Relaxed surfaces of In4N3 (I-4m2)

Miller indices refer to the conventional cell with roughly a = 3.5 Å, c = 58.4 Å. A slab's termination, or an adsorbate's site, needn't be the most stable one. Unless it was free, the lattice is the bulk crystal's, which may come from another functional.

A (001) slab (12 In and 9 N atoms), relaxed in r2SCAN+rVV10 with the first 15 atoms held:
21
Lattice="3.5216 0 0 0 3.5216 0 0 0 41.1488" pbc="T T F"
In 0 0 12.199
N 0 1.761 13.441
In 1.761 1.761 14.695
N 1.761 0 15.94
In 0 0 17.19
N 0 1.761 18.438
In 1.761 1.761 19.685
N 1.761 0 20.936
In 0 0 22.181
N 0 1.761 23.434
In 1.761 1.761 24.676
N 1.761 0 25.934
In 0 0 27.172
N 0 1.761 28.437
In 1.761 1.761 29.705
In 0 0 7.138
N 0 1.761 8.449
In 1.761 1.761 9.704
N 1.761 0 10.952
In 1.761 0 32.107
In 0 1.761 34.228

A (101) slab (36 In and 27 N atoms), relaxed in r2SCAN+rVV10 with the first 23 atoms held:
63
Lattice="3.5216 0 0 -1.7608 29.2665 0 0 0 24.6284" pbc="T T F"
In 0 28.122 10.428
In 0 3.121 10.685
N 1.761 4.387 10.761
In 0 8.141 10.988
N 1.761 9.381 11.062
In 0 13.123 11.288
N 1.761 14.368 11.363
In 0 18.105 11.588
N 1.761 19.356 11.664
In 0 23.087 11.889
N 1.761 24.349 11.965
In 0 0.615 12.298
In 1.761 5.544 12.595
N 0 6.78 12.67
In 1.761 10.526 12.895
N 0 11.769 12.97
In 1.761 15.508 13.196
N 0 16.756 13.271
In 1.761 20.49 13.496
N 0 21.745 13.572
In 1.761 25.51 13.799
In 0 27.91 13.943
In 0 2.909 14.2
N 1.761 4.366 7.319
In 0 3.27 7.396
N 1.761 9.587 7.516
In 0 8.534 7.682
N 1.761 14.593 7.802
In 0 13.536 7.96
N 1.761 19.577 8.099
In 0 18.515 8.258
N 1.761 24.58 8.471
In 0 23.515 8.6
In 0 0.732 8.841
In 1.761 5.705 9.001
N 0 6.938 9.13
In 1.761 10.747 9.338
N 0 11.968 9.434
In 1.761 15.728 9.639
N 0 16.954 9.735
In 1.761 20.703 9.937
N 0 21.934 10.044
In 1.761 25.745 10.267
N 1.761 4.158 14.289
In 0 7.942 14.532
N 1.761 9.157 14.599
In 0 12.915 14.845
N 1.761 14.14 14.897
In 0 17.901 15.149
N 1.761 19.138 15.205
In 0 22.912 15.403
N 1.761 24.159 15.471
In 0 0.532 15.846
In 1.761 5.568 15.923
N 0 6.581 16.224
In 1.761 10.538 16.253
N 0 11.565 16.534
In 1.761 15.519 16.547
N 0 16.551 16.832
In 1.761 20.539 16.836
N 0 21.585 17.109
In 0 27.633 17.106
In 1.761 24.963 17.541

A (105) slab (48 In and 36 N atoms), relaxed in r2SCAN+rVV10 with the first 30 atoms held:
84
Lattice="3.5216 0 0 -1.7608 30.5112 0 0 0 27.7135" pbc="T T F"
In 0 0.149 11.514
In 1.761 18.434 11.508
N 1.761 1.363 11.88
N 0 19.638 11.87
In 1.761 7.861 11.999
N 0 9.053 12.358
In 0 15.537 12.473
In 1.761 27.849 12.506
N 1.761 16.737 12.835
In 0 4.964 12.965
In 1.761 23.25 12.959
N 1.761 6.153 13.323
In 1.761 12.64 13.439
In 0 25.552 13.653
N 0 13.837 13.8
In 1.761 2.066 13.931
In 0 20.316 13.914
N 0 3.252 14.288
N 1.761 21.527 14.279
In 0 9.742 14.405
N 1.761 10.937 14.765
In 1.761 17.418 14.879
In 1.761 29.644 14.886
N 0 18.622 15.242
N 1.761 0.347 15.252
In 1.761 6.845 15.371
N 0 8.037 15.73
In 0 14.521 15.845
In 1.761 26.833 15.878
N 1.761 15.721 16.207
In 1.761 4.259 7.436
N 0 5.35 7.488
In 0 22.559 7.499
N 1.761 23.619 7.598
In 0 11.996 7.842
N 1.761 13.057 7.947
In 0 1.111 7.996
In 1.761 19.447 7.981
N 1.761 2.352 8.431
N 0 20.622 8.455
In 1.761 8.908 8.767
N 0 10.075 8.856
In 1.761 28.935 9.124
In 0 16.604 9.197
N 1.761 17.761 9.393
In 0 5.959 9.561
In 1.761 24.362 9.615
N 1.761 7.162 9.919
In 1.761 13.679 10.019
In 0 26.699 10.17
N 0 14.863 10.385
In 1.761 3.05 10.539
In 0 21.34 10.539
N 0 4.257 10.895
N 1.761 22.56 10.905
In 0 10.768 11.074
N 1.761 11.968 11.344
In 1.761 22.228 16.316
In 0 3.974 16.352
N 1.761 5.134 16.685
In 1.761 11.666 16.833
In 0 24.491 17.085
N 0 12.849 17.172
In 0 19.272 17.274
In 1.761 1.016 17.362
N 0 2.186 17.626
N 1.761 20.582 17.726
In 0 8.698 17.823
N 1.761 9.907 18.09
In 1.761 16.292 18.302
In 1.761 28.698 18.538
N 0 29.768 18.54
N 0 17.703 18.729
In 1.761 5.886 18.872
N 0 6.986 19.008
In 1.761 25.841 19.124
In 0 21.664 19.335
In 0 13.568 19.383
In 0 3.181 19.56
N 1.761 14.691 19.579
In 1.761 10.852 20.026
N 1.761 4.062 20.058
In 1.761 18.681 20.196
N 0 11.747 20.543

A (001) slab (12 In and 9 N atoms), relaxed in r2SCAN+rVV10:
21
Lattice="3.5216 0 0 0 3.5216 0 0 0 41.6844" pbc="T T F"
In 0 1.761 6.963
In 1.761 1.761 9.55
N 1.761 0 10.855
In 0 0 12.109
N 0 1.761 13.354
In 1.761 1.761 14.603
N 1.761 0 15.849
In 0 0 17.099
N 0 1.761 18.346
In 1.761 1.761 19.595
N 1.761 0 20.842
In 0 0 22.09
N 0 1.761 23.339
In 1.761 1.761 24.585
N 1.761 0 25.835
In 0 0 27.081
N 0 1.761 28.331
In 1.761 1.761 29.575
N 1.761 0 30.829
In 0 0 32.134
In 0 1.761 34.722

A (103) slab (36 In and 27 N atoms), relaxed in r2SCAN+rVV10 with the first 23 atoms held:
63
Lattice="3.5216 0 0 -1.7608 29.6872 0 0 0 24.5585" pbc="T T F"
N 1.761 18.037 10.458
In 1.761 9.124 10.635
N 0 10.349 10.857
In 0 1.406 11.029
In 0 21.715 11.123
N 1.761 2.654 11.255
N 1.761 22.96 11.348
In 1.761 14.035 11.523
N 0 15.265 11.746
In 0 6.355 11.924
N 1.761 7.577 12.145
In 1.761 28.414 12.334
In 1.761 18.946 12.411
N 0 20.184 12.635
In 0 11.266 12.812
N 1.761 12.494 13.034
In 1.761 3.586 13.213
In 1.761 23.895 13.306
N 0 4.804 13.433
In 0 16.177 13.7
In 0 26.261 13.734
N 1.761 17.411 13.923
In 1.761 8.497 14.101
In 1.761 9.993 7.343
N 0 11.039 7.345
In 0 1.991 7.677
N 1.761 3.116 7.787
In 0 22.594 7.903
N 1.761 23.635 7.936
N 0 15.949 8.23
In 1.761 14.859 8.255
N 1.761 8.175 8.529
In 0 7.005 8.608
In 1.761 29.007 8.884
In 1.761 19.574 9.008
N 0 20.764 9.077
In 0 11.925 9.327
N 1.761 13.131 9.533
In 1.761 4.134 9.666
N 0 5.383 9.915
In 1.761 24.612 9.855
In 0 16.799 10.213
In 0 26.946 10.216
N 0 9.726 14.284
In 0 0.767 14.567
In 0 21.093 14.568
N 1.761 1.98 14.734
N 1.761 22.397 14.915
In 1.761 13.38 15.043
N 0 14.612 15.211
In 0 5.893 15.498
N 1.761 6.999 15.539
In 1.761 27.742 15.696
In 1.761 18.325 15.925
In 0 10.831 16.122
N 0 19.679 16.198
In 0 23.815 16.281
In 1.761 3.287 16.493
N 1.761 11.837 16.536
N 0 4.202 16.887
In 0 15.779 17.012
N 1.761 16.783 17.403
In 1.761 20.972 17.53

A (105) slab (48 In and 36 N atoms), relaxed in r2SCAN+rVV10 with the first 32 atoms held:
84
Lattice="3.5216 0 0 -1.7608 30.5112 0 0 0 27.8207" pbc="T T F"
In 1.761 4.099 11.508
In 0 22.348 11.49
N 0 5.284 11.865
N 1.761 23.559 11.855
In 0 11.775 11.982
N 1.761 12.969 12.342
In 0 1.165 12.462
In 1.761 19.45 12.456
N 1.761 2.379 12.828
N 0 20.655 12.819
In 1.761 8.877 12.948
N 0 10.07 13.307
In 0 16.553 13.422
In 1.761 28.866 13.454
N 1.761 17.753 13.784
In 0 5.98 13.914
In 1.761 24.266 13.907
N 1.761 7.169 14.272
In 1.761 13.656 14.388
In 0 26.568 14.601
N 0 14.853 14.748
In 1.761 3.083 14.879
In 0 21.332 14.862
N 0 4.268 15.237
N 1.761 22.543 15.227
In 0 10.759 15.354
N 1.761 11.953 15.714
In 0 0.149 15.834
In 1.761 18.434 15.828
N 1.761 1.363 16.2
N 0 19.638 16.191
In 1.761 7.861 16.319
In 0 8.212 7.369
N 1.761 9.276 7.453
In 1.761 15.926 7.823
N 0 16.987 7.929
In 0 23.357 7.919
In 0 26.469 7.876
In 1.761 5.123 8.348
N 0 6.299 8.388
N 1.761 24.676 8.457
In 0 12.842 8.715
N 1.761 14.009 8.846
In 0 2.057 8.905
In 1.761 20.534 9.204
N 1.761 3.334 9.426
N 0 21.681 9.379
In 1.761 9.914 9.525
N 0 11.099 9.89
In 0 17.594 10.005
In 1.761 29.881 10.132
N 1.761 18.777 10.37
In 1.761 25.278 10.539
In 0 7.009 10.592
N 1.761 8.204 10.853
In 1.761 14.684 11.053
In 0 27.623 11.166
N 0 15.884 11.332
N 0 9.044 16.648
In 0 15.582 16.82
In 1.761 27.918 16.829
N 1.761 16.794 17.201
In 0 4.9 17.347
In 1.761 23.13 17.354
N 1.761 6.108 17.597
In 1.761 12.613 17.81
In 0 25.463 17.919
N 0 13.837 18.089
In 0 20.338 18.192
In 1.761 2.093 18.386
N 0 3.181 18.527
N 1.761 21.474 18.651
In 0 9.776 18.832
N 1.761 10.891 18.972
In 1.761 17.535 19.35
N 1.761 0.236 19.435
In 1.761 7.073 19.525
In 1.761 29.745 19.599
N 0 18.806 19.682
In 1.761 26.878 19.898
N 0 7.971 20.028
In 0 14.827 20
N 1.761 15.747 20.527
In 1.761 20.44 20.892

A (107) slab (48 In and 36 N atoms), relaxed in r2SCAN+rVV10 with the first 30 atoms held:
84
Lattice="3.5216 0 0 -1.7608 31.7071 0 0 0 27.1656" pbc="T T F"
N 1.761 0.138 11.562
N 0 13.706 11.553
In 0 9.571 11.719
In 1.761 23.155 11.717
In 1.761 27.777 11.756
N 1.761 10.72 12.204
In 1.761 6.587 12.371
In 0 20.136 12.355
In 0 25.37 12.652
N 1.761 21.302 12.847
N 0 7.734 12.855
In 0 3.603 13.024
In 1.761 17.152 13.007
N 1.761 4.748 13.506
N 0 18.311 13.496
In 1.761 0.62 13.676
In 0 14.169 13.659
N 1.761 15.324 14.146
N 0 1.76 14.157
In 1.761 11.185 14.311
In 1.761 29.308 14.313
N 0 12.337 14.797
N 0 30.477 14.806
In 0 8.202 14.964
In 1.761 21.786 14.962
In 1.761 26.408 15.001
N 1.761 9.351 15.449
In 1.761 5.218 15.616
In 0 18.767 15.599
In 0 24.001 15.897
In 0 17.111 7.379
In 1.761 3.373 7.454
N 0 4.44 7.614
N 1.761 18.152 7.591
In 0 0.13 7.91
In 1.761 13.941 8.039
In 1.761 24.379 8.017
In 0 10.925 8.238
N 0 15.103 8.199
N 1.761 1.373 8.254
In 1.761 29.037 8.611
N 1.761 12.051 8.938
In 1.761 7.979 9.298
In 0 21.567 9.258
In 0 26.643 9.303
N 0 9.115 9.502
N 1.761 22.695 9.53
In 0 4.943 9.719
In 1.761 18.557 9.715
N 1.761 6.095 10.204
N 0 19.688 10.214
In 1.761 1.953 10.43
In 0 15.551 10.471
N 0 3.114 10.879
N 1.761 16.717 10.858
In 1.761 12.534 11.088
In 1.761 30.671 11.065
N 0 6.343 16.017
N 1.761 19.979 16.051
In 0 2.234 16.284
In 1.761 15.835 16.268
N 1.761 3.349 16.72
N 0 16.983 16.738
In 0 12.794 16.949
In 0 30.891 16.972
N 1.761 13.972 17.349
N 0 0.314 17.367
In 1.761 9.847 17.659
N 0 10.959 17.914
In 1.761 27.952 17.977
N 0 29.005 17.951
In 0 6.799 18.24
In 1.761 20.344 18.212
N 1.761 7.905 18.417
In 1.761 25.107 18.407
In 0 22.734 18.767
In 1.761 3.829 18.959
In 0 17.5 18.983
N 0 4.903 19.116
N 1.761 18.615 19.268
In 0 1.09 19.398
In 1.761 14.744 19.36
N 1.761 1.915 19.987
N 0 15.594 19.972

A (114) slab (60 In and 45 N atoms), relaxed in r2SCAN+rVV10 with the first 38 atoms held:
105
Lattice="4.9802 0 0 2.4901 29.6349 0 0 0 26.5456" pbc="T T F"
In 4.98 3.697 11.173
In 2.49 18.875 11.234
In 6.225 26.412 11.256
N 1.245 12.516 11.413
In 2.49 6.157 11.592
In 3.735 28.255 11.57
In 4.98 21.335 11.654
N 3.735 14.978 11.833
In 4.98 8.617 12.012
In 2.49 23.832 12.079
N 3.735 2.24 12.188
N 6.225 17.441 12.253
In 2.49 11.077 12.431
N 1.245 4.708 12.608
N 3.735 19.905 12.673
In 4.98 13.537 12.85
N 3.735 7.172 13.028
N 6.225 22.373 13.094
In 4.98 0.781 13.202
In 2.49 15.996 13.27
N 1.245 9.635 13.448
In 2.49 3.278 13.627
In 4.98 18.456 13.689
In 3.735 25.994 13.711
N 3.735 12.097 13.868
In 4.98 5.739 14.047
In 6.225 27.836 14.025
In 2.49 20.916 14.108
N 1.245 14.56 14.288
In 2.49 8.198 14.466
In 4.98 23.414 14.534
N 1.245 1.822 14.642
N 3.735 17.023 14.708
In 4.98 10.658 14.886
N 3.735 4.289 15.063
N 6.225 19.487 15.128
In 2.49 13.118 15.305
N 1.245 6.753 15.483
N 3.746 21.316 5.971
N 3.633 21.127 7.044
In 2.114 24.902 6.996
In 2.055 12.239 7.737
N 0.656 4.762 7.827
In 4.944 14.435 7.949
In 0.267 2.734 8.23
In 2.585 5.409 8.153
N 3.389 7.356 8.192
In 6.206 28.956 8.247
N 3.539 1.4 8.256
In 2.805 16.574 8.318
N 6.201 23.464 8.264
N 1.332 10.498 8.596
In 5.441 18.818 8.656
In 3.76 27.167 8.76
N 3.734 12.926 8.957
In 4.986 6.485 9.24
In 2.496 8.917 9.357
N 6.263 15.429 9.401
In 2.185 22.003 9.355
In 4.755 24.419 9.483
N 3.783 17.91 9.79
In 4.945 11.399 9.96
N 0.864 2.075 10.134
N 3.604 4.976 10.154
N 6.209 20.324 10.17
In 2.867 1.743 10.288
In 2.491 13.941 10.429
N 1.231 7.568 10.592
N 3.746 22.833 10.606
In 4.989 16.407 10.837
N 3.681 9.971 10.959
In 2.442 0.318 15.581
N 3.828 21.887 15.579
In 5.018 15.62 15.677
N 3.65 9.309 15.964
In 4.922 2.847 16.073
In 2.573 18.063 16.129
In 6.359 25.442 16.079
N 1.104 11.809 16.362
In 3.855 27.381 16.439
In 2.496 5.29 16.473
N 3.723 14.238 16.622
In 5.033 20.365 16.713
In 4.99 7.934 16.885
N 3.659 1.377 17.047
N 1.456 16.524 16.988
In 2.695 22.657 17.279
N 1.237 3.814 17.539
In 2.44 10.507 17.499
N 3.897 18.76 17.753
N 3.8 6.315 17.922
In 4.922 12.932 17.916
In 2.362 14.785 18.13
N 6.463 21.179 18.072
In 7.336 29.533 18.134
N 1.242 8.936 18.349
In 2.009 1.946 18.356
In 3.736 25.11 18.491
N 3.068 12.212 18.601
In 5.173 17.061 18.596
In 6.294 26.862 18.847
In 5.353 5.22 18.95
In 2.321 7.36 19.024
In 2.184 19.392 19.004
N 5.472 14.849 19.116
